Relaxed crystal structures

SrAl2O4 (P21), relaxed in PBE0:
{"group": "P2_1", "cell": {"a": 5.163, "b": 8.824, "c": 8.461, "beta": 93.55}, "sites": [["Sr", "2a", 0.2008, 0, 0.0284], ["Sr", "2a", 0.253, 0.993, 0.4865], ["Al", "2a", 0.2027, 0.3221, 0.319], ["Al", "2a", 0.2209, 0.3228, 0.7076], ["Al", "2a", 0.2732, 0.6531, 0.2002], ["Al", "2a", 0.2861, 0.6602, 0.8106], ["O", "2a", 0.0611, 0.1948, 0.8253], ["O", "2a", 0.093, 0.8243, 0.7967], ["O", "2a", 0.1003, 0.5068, 0.7344], ["O", "2a", 0.1193, 0.2758, 0.5118], ["O", "2a", 0.3491, 0.5007, 0.3266], ["O", "2a", 0.3548, 0.606, 0.0084], ["O", "2a", 0.4119, 0.1759, 0.2693], ["O", "2a", 0.4385, 0.8199, 0.2638]]}

BeAl2O4 (Pnma), relaxed in PBE0:
{"group": "Pnma", "cell": {"a": 9.39, "b": 5.466, "c": 4.416}, "sites": [["Al", "4a", 0, 0, 0], ["Al", "4c", 0.2726, 0.25, 0.9948], ["Be", "4c", 0.0925, 0.25, 0.4325], ["O", "4c", 0.0903, 0.25, 0.7867], ["O", "4c", 0.4334, 0.25, 0.241], ["O", "8d", 0.1632, 0.0159, 0.2568]]}

MgAlBO4 (Pnma), relaxed in PBE0:
{"group": "Pnma", "cell": {"a": 9.873, "b": 5.67, "c": 4.318}, "sites": [["Al", "4a", 0, 0, 0], ["Mg", "4c", 0.2757, 0.25, 0.9854], ["B", "4c", 0.0865, 0.25, 0.4076], ["O", "4c", 0.0804, 0.25, 0.7399], ["O", "4c", 0.4447, 0.25, 0.2551], ["O", "8d", 0.1486, 0.0392, 0.2646]]}

LiAlSiO4 (R3), relaxed in PBE0:
{"group": "R3", "cell": {"a": 13.49, "c": 8.993}, "sites": [["Li", "9b", 0.1902, 0.9838, 0.752], ["Si", "9b", 0.198, 0.9898, 0.4183], ["Al", "9b", 0.1965, 0.9819, 0.0838], ["Li", "9b", 0.8099, 0.0201, 0.2496], ["Si", "9b", 0.8036, 0.0165, 0.9181], ["Al", "9b", 0.8027, 0.0107, 0.5839], ["O", "9b", 0.1236, 0.9144, 0.5589], ["O", "9b", 0.1338, 0.9335, 0.261], ["O", "9b", 0.1119, 0.8962, 0.9372], ["O", "9b", 0.881, 0.0958, 0.0557], ["O", "9b", 0.866, 0.0663, 0.7579], ["O", "9b", 0.8823, 0.0975, 0.4354], ["O", "9b", 0.3453, 0.0084, 0.7508], ["O", "9b", 0.6579, 1.0039, 0.2519]]}

BeAl2O4 (P63mc), relaxed in PBE0:
{"group": "P6_3mc", "cell": {"a": 5.449, "c": 8.802}, "sites": [["Al", "6c", 0.1687, 0.8313, 0], ["Al", "2b", "1/3", "2/3", 0.2727], ["Be", "2a", 0, 0, 0.2837], ["Be", "2b", "2/3", "1/3", 0.1861], ["O", "2a", 0, 0, 0.1082], ["O", "6c", 0.4932, 0.5068, 0.1259], ["O", "2b", "2/3", "1/3", 0.3817], ["O", "6c", 0.1554, 0.8446, 0.3739]]}

BeAl2O4 (P-3m1), relaxed in PBE0:
{"group": "P-3m1", "cell": {"a": 5.461, "c": 4.419}, "sites": [["Al", "3e", 0.5, 0, 0], ["Al", "1b", 0, 0, 0.5], ["Be", "2d", "1/3", "2/3", 0.5673], ["O", "2d", "1/3", "2/3", 0.2149], ["O", "6i", 0.1776, 0.8224, 0.7418]]}

BeAl2O4 (Fd-3m), relaxed in PBE0:
{"group": "Fd-3m", "origin": 2, "cell": {"a": 7.68}, "sites": [["Be", "8a", 0.125, 0.125, 0.125], ["Al", "16d", 0.5, 0.5, 0.5], ["O", "32e", 0.2545, 0.2545, 0.2545]]}

BeAlBO4 (R3), relaxed in PBE0:
{"group": "R3", "cell": {"a": 12.322, "c": 8.181}, "sites": [["Al", "9b", 0.1942, 0.9844, 0.752], ["B", "9b", 0.196, 0.9895, 0.4174], ["Be", "9b", 0.1935, 0.9768, 0.0855], ["Al", "9b", 0.8064, 0.0197, 0.2479], ["B", "9b", 0.8042, 0.0179, 0.9145], ["Be", "9b", 0.8048, 0.0091, 0.583], ["O", "9b", 0.126, 0.9195, 0.5626], ["O", "9b", 0.1279, 0.9259, 0.2631], ["O", "9b", 0.113, 0.8945, 0.9265], ["O", "9b", 0.8786, 0.0915, 0.0596], ["O", "9b", 0.8704, 0.0705, 0.7605], ["O", "9b", 0.8844, 0.0964, 0.4271], ["O", "9b", 0.3477, 0.0111, 0.7497], ["O", "9b", 0.6564, 0.0039, 0.248]]}

BeAl2O4 (R3m), relaxed in PBE0:
{"group": "R3m", "cell": {"a": 5.443, "c": 39.7}, "sites": [["Al", "9b", 0.8311, 0.1689, 0], ["O", "3a", 0, 0, 0.0239], ["O", "9b", 0.5072, 0.4928, 0.0281], ["Be", "3a", 0, 0, 0.3746], ["Al", "3a", 0, 0, 0.7271], ["Be", "3a", 0, 0, 0.0629], ["O", "9b", 0.8446, 0.1554, 0.083], ["O", "3a", 0, 0, 0.4181], ["Al", "9b", 0.1687, 0.8313, 0.1109], ["O", "3a", 0, 0, 0.1349], ["O", "9b", 0.4931, 0.5069, 0.139], ["Be", "3a", 0, 0, 0.8192], ["Al", "3a", 0, 0, 0.5046], ["Be", "3a", 0, 0, 0.1737], ["O", "9b", 0.1547, 0.8453, 0.1939], ["O", "3a", 0, 0, 0.8624], ["Al", "9b", 0.8335, 0.1665, 0.2218], ["O", "3a", 0, 0, 0.2482], ["O", "9b", 0.5057, 0.4943, 0.249], ["Be", "3a", 0, 0, 0.5967], ["Al", "3a", 0, 0, 0.9444], ["Be", "3a", 0, 0, 0.2915], ["O", "9b", 0.828, 0.172, 0.3058], ["O", "3a", 0, 0, 0.6401]]}
